Relaxed structures: LaZrPd6

One point defect at a time was put into LaZrPd6: Pd vacancy (next to 4 La and 8 Pd); Pd vacancy (next to 8 Pd and 4 Zr). The perfect cell has 32 atoms. Its lattice was held, and the atoms relaxed.

A neutral Pd vacancy (next to 4 La and 8 Pd) in LaZrPd6 (P4/mmm), 32-atom cell, relaxed in r2SCAN:
{"group": "I4/mmm", "cell": {"a": 8.194, "c": 16.413}, "sites": [["La", "8h", 0.2432, 0.2432, 0], ["Pd", "2b", 0, 0, 0.5], ["Pd", "4c", 0, 0.5, 0], ["Pd", "4d", 0, 0.5, 0.25], ["Pd", "4e", 0, 0, 0.2498], ["Pd", "16n", 0, 0.2497, 0.368], ["Pd", "16n", 0, 0.2509, 0.1341], ["Zr", "8f", 0.25, 0.25, 0.25]]}

A neutral Pd vacancy (next to 4 La and 8 Pd) in LaZrPd6 (P4/mmm), 32-atom cell, relaxed in PBEsol:
{"group": "I4/mmm", "cell": {"a": 8.115, "c": 16.249}, "sites": [["La", "8h", 0.2427, 0.2427, 0.5], ["Pd", "2a", 0, 0, 0], ["Pd", "4c", 0, 0.5, 0], ["Pd", "4d", 0, 0.5, 0.25], ["Pd", "4e", 0, 0, 0.2499], ["Pd", "16n", 0, 0.2498, 0.1311], ["Pd", "16n", 0, 0.2508, 0.3666], ["Zr", "8f", 0.25, 0.25, 0.25]]}

A neutral Pd vacancy (next to 8 Pd and 4 Zr) in LaZrPd6 (P4/mmm), 32-atom cell, relaxed in r2SCAN:
{"group": "I4/mmm", "cell": {"a": 8.194, "c": 16.413}, "sites": [["La", "8f", 0.25, 0.25, 0.25], ["Pd", "2a", 0, 0, 0], ["Pd", "4c", 0, 0.5, 0], ["Pd", "4d", 0, 0.5, 0.25], ["Pd", "4e", 0, 0, 0.2528], ["Pd", "16n", 0, 0.2452, 0.386], ["Pd", "16n", 0, 0.2508, 0.1169], ["Zr", "8h", 0.2496, 0.2496, 0.5]]}

A neutral Pd vacancy (next to 8 Pd and 4 Zr) in LaZrPd6 (P4/mmm), 32-atom cell, relaxed in PBEsol:
{"group": "I4/mmm", "cell": {"a": 8.115, "c": 16.249}, "sites": [["La", "8f", 0.25, 0.25, 0.25], ["Pd", "2a", 0, 0, 0], ["Pd", "4c", 0, 0.5, 0], ["Pd", "4d", 0, 0.5, 0.25], ["Pd", "4e", 0, 0, 0.2523], ["Pd", "16n", 0, 0.2458, 0.3848], ["Pd", "16n", 0, 0.2507, 0.1176], ["Zr", "8h", 0.2492, 0.2492, 0.5]]}
